Relaxed structures: Nb3SiC

In Nb3SiC, one C atom in 6 was replaced by B or N. All runs used one cell of 30 atoms, in which the atoms and the lattice relaxed.

Nb3SiC (Cmcm), relaxed in SG4 (VASP):
{"group": "Cmcm", "cell": {"a": 3.299, "b": 10.342, "c": 8.257}, "sites": [["C", "4a", 0, 0, 0], ["Nb", "4c", 0, 0.0557, 0.25], ["Nb", "8f", 0, 0.3646, 0.0531], ["Si", "4c", 0, 0.2531, 0.75]]}

B substituting for C in Nb3SiC (Cmcm), 1 in 6, relaxed in r2SCAN (VASP):
{"group": "C2/m", "cell": {"a": 10.397, "b": 10.035, "c": 8.323, "beta": 90.01}, "sites": [["B", "2a", 0, 0, 0], ["C", "2c", 0, 0, 0.5], ["C", "4g", 0, 0.3342, 0], ["C", "4h", 0, 0.3335, 0.5], ["Nb", "4i", 0.0568, 0, 0.7456], ["Nb", "4i", 0.1359, 0.5, 0.4461], ["Nb", "4i", 0.1362, 0.5, 0.0543], ["Nb", "8j", 0.0564, 0.3338, 0.7501], ["Nb", "8j", 0.1361, 0.1674, 0.4454], ["Nb", "8j", 0.1371, 0.1694, 0.0552], ["Si", "4i", 0.2475, 0.5, 0.7512], ["Si", "8j", 0.2455, 0.1664, 0.7493]]}

B substituting for C in Nb3SiC (Cmcm), 1 in 6, relaxed in PBEsol (VASP):
{"group": "C2/m", "cell": {"a": 10.327, "b": 9.945, "c": 8.293, "beta": 90.02}, "sites": [["B", "2a", 0, 0, 0], ["C", "2c", 0, 0, 0.5], ["C", "4g", 0, 0.3341, 0], ["C", "4h", 0, 0.3336, 0.5], ["Nb", "4i", 0.0559, 0, 0.2545], ["Nb", "4i", 0.1354, 0.5, 0.5529], ["Nb", "4i", 0.1356, 0.5, 0.9465], ["Nb", "8j", 0.0554, 0.3338, 0.2498], ["Nb", "8j", 0.1354, 0.1674, 0.554], ["Nb", "8j", 0.1369, 0.1698, 0.9454], ["Si", "4i", 0.2486, 0.5, 0.2487], ["Si", "8j", 0.2464, 0.1663, 0.2507]]}

B substituting for C in Nb3SiC (Cmcm), 1 in 6, relaxed in SG4 (VASP):
{"group": "C2/m", "cell": {"a": 10.317, "b": 9.941, "c": 8.288, "beta": 90.03}, "sites": [["B", "2a", 0, 0, 0], ["C", "2c", 0, 0, 0.5], ["C", "4g", 0, 0.3342, 0], ["C", "4h", 0, 0.3336, 0.5], ["Nb", "4i", 0.0561, 0, 0.2545], ["Nb", "4i", 0.1353, 0.5, 0.5527], ["Nb", "4i", 0.1355, 0.5, 0.9466], ["Nb", "8j", 0.0558, 0.3338, 0.2499], ["Nb", "8j", 0.1354, 0.1674, 0.5538], ["Nb", "8j", 0.1368, 0.1698, 0.9457], ["Si", "4i", 0.2489, 0.5, 0.2486], ["Si", "8j", 0.2467, 0.1663, 0.2508]]}

N substituting for C in Nb3SiC (Cmcm), 1 in 6, relaxed in r2SCAN (VASP):
{"group": "C2/m", "cell": {"a": 10.417, "b": 9.988, "c": 8.266, "beta": 90.09}, "sites": [["C", "2c", 0, 0, 0.5], ["C", "4g", 0, 0.3331, 0], ["C", "4h", 0, 0.3335, 0.5], ["N", "2a", 0, 0, 0], ["Nb", "4i", 0.0564, 0, 0.2488], ["Nb", "4i", 0.1355, 0.5, 0.9449], ["Nb", "4i", 0.1366, 0.5, 0.5542], ["Nb", "8j", 0.0568, 0.3334, 0.2504], ["Nb", "8j", 0.1363, 0.167, 0.9467], ["Nb", "8j", 0.1364, 0.1666, 0.5531], ["Si", "4i", 0.2459, 0.5, 0.2502], ["Si", "8j", 0.2455, 0.1668, 0.2497]]}

N substituting for C in Nb3SiC (Cmcm), 1 in 6, relaxed in PBEsol (VASP):
{"group": "C2/m", "cell": {"a": 10.345, "b": 9.896, "c": 8.245, "beta": 90.06}, "sites": [["C", "2c", 0, 0, 0.5], ["C", "4g", 0, 0.3333, 0], ["C", "4h", 0, 0.3336, 0.5], ["N", "2a", 0, 0, 0], ["Nb", "4i", 0.0552, 0, 0.2487], ["Nb", "4i", 0.1351, 0.5, 0.9463], ["Nb", "4i", 0.1358, 0.5, 0.5532], ["Nb", "8j", 0.0558, 0.3334, 0.2503], ["Nb", "8j", 0.1353, 0.1667, 0.9477], ["Nb", "8j", 0.1356, 0.1666, 0.5523], ["Si", "4i", 0.2469, 0.5, 0.2504], ["Si", "8j", 0.2467, 0.1668, 0.2497]]}

N substituting for C in Nb3SiC (Cmcm), 1 in 6, relaxed in SG4 (VASP):
{"group": "C2/m", "cell": {"a": 10.336, "b": 9.893, "c": 8.238, "beta": 90.02}, "sites": [["C", "2c", 0, 0, 0.5], ["C", "4g", 0, 0.3332, 0], ["C", "4h", 0, 0.3335, 0.5], ["N", "2a", 0, 0, 0], ["Nb", "4i", 0.0554, 0, 0.2486], ["Nb", "4i", 0.135, 0.5, 0.9464], ["Nb", "4i", 0.1357, 0.5, 0.5532], ["Nb", "8j", 0.0561, 0.3334, 0.2501], ["Nb", "8j", 0.1353, 0.1667, 0.9479], ["Nb", "8j", 0.1355, 0.1666, 0.5521], ["Si", "4i", 0.2472, 0.5, 0.2504], ["Si", "8j", 0.247, 0.1668, 0.2497]]}
